Relaxed structures from a DFT study of these cases:
- bulk polar (Pca21) Hf0.5Zr0.5O2; ordered alloy, stress-free
- bulk fluorite-type CoSi2; stress-free
- a shorted capacitor of polar (Pca21) Hf0.5Zr0.5O2 (001) between Si-ended CoSi2(001) electrodes; 10 cation planes thick, ordered alloy, fluorite-type CoSi2 strained to fit the film, abrupt single-domain model

They can include metastable forms, forms that only their symmetry keeps from distorting, and reference structures, such as a clean host or a free molecule. Many lattices were held, and may come from another functional. Learned potentials proposed many of the starting structures, and made any amorphous part.

A periodic stack of film and electrode (6 Co, 10 Hf, 40 O, 16 Si and 10 Zr atoms), relaxed in r2SCAN+rVV10 with its third lattice vector free:
82
Lattice="0.0015 5.0351 0 -5.2453 0 0 -2.5037 -0.0487 36.1013" pbc="T T T"
O -1.898 0.933 0.644
O -4.531 1.619 0.663
O -1.227 3.595 1.236
O -3.873 4.001 1.235
Hf -5.072 2.63 2.494
Zr -2.452 4.989 2.498
O -0.683 0.934 3.199
O -3.314 1.664 3.179
O -1.381 3.608 3.756
O -4.025 4.006 3.758
Zr -2.785 2.631 5.033
Hf -5.408 4.967 5.026
O -1.927 0.908 5.702
O -4.556 1.636 5.729
O -1.212 3.6 6.291
O -3.856 4.004 6.289
Hf -5.068 2.642 7.556
Zr -2.446 4.983 7.562
O -3.305 1.67 8.231
O -0.678 0.939 8.258
O -1.373 3.609 8.819
O -4.017 4.012 8.821
Zr -2.781 2.63 10.092
Hf -5.406 4.97 10.085
O -1.926 0.907 10.761
O -4.553 1.638 10.786
O -3.856 4.003 11.349
O -1.211 3.6 11.351
Hf -5.068 2.64 12.615
Zr -2.447 4.98 12.621
O -5.922 0.934 13.313
O -3.304 1.669 13.286
O -1.374 3.605 13.88
O -4.019 4.01 13.881
Zr -2.787 2.624 15.149
Hf -5.411 4.969 15.142
O -1.936 0.896 15.809
O -4.564 1.645 15.831
O -1.217 3.594 16.412
O -3.862 4.005 16.411
Hf -5.065 2.643 17.668
Zr -2.444 4.969 17.678
O -5.902 0.914 18.336
O -3.287 1.681 18.309
O -1.359 3.59 18.945
O -4.006 4.013 18.946
Zr -2.789 2.597 20.185
Hf -5.417 4.986 20.179
O -1.943 0.876 20.8
O -4.567 1.66 20.839
O -6.481 3.578 21.509
O -3.883 4.017 21.507
Hf -5.003 2.741 22.728
Zr -2.386 4.853 22.757
O -6.237 1.226 23.356
O -3.628 1.359 23.36
Si -6.288 3.778 25.015
Si -3.697 3.785 25.017
Si -3.634 1.243 25.087
Si -6.285 1.262 25.082
Co -4.987 0.038 26.34
Co -2.363 2.512 26.331
Si -6.3 1.272 27.792
Si -3.676 1.274 27.79
Si -6.3 3.792 27.757
Si -3.676 3.788 27.757
Co -2.367 0.015 29.148
Co -4.989 2.529 29.148
Si -6.296 1.277 30.535
Si -3.677 1.264 30.527
Si -6.308 3.792 30.482
Si -3.683 3.788 30.49
Co -4.999 -0.022 31.943
Co -2.375 2.563 31.941
Si -3.788 3.688 33.184
Si -6.424 3.906 33.19
Si -3.508 1.138 33.281
Si -6.137 1.404 33.271
O -3.9 3.65 34.857
O -6.528 3.923 34.863
Zr -5.297 2.593 36.066
Hf -2.67 4.893 36.093
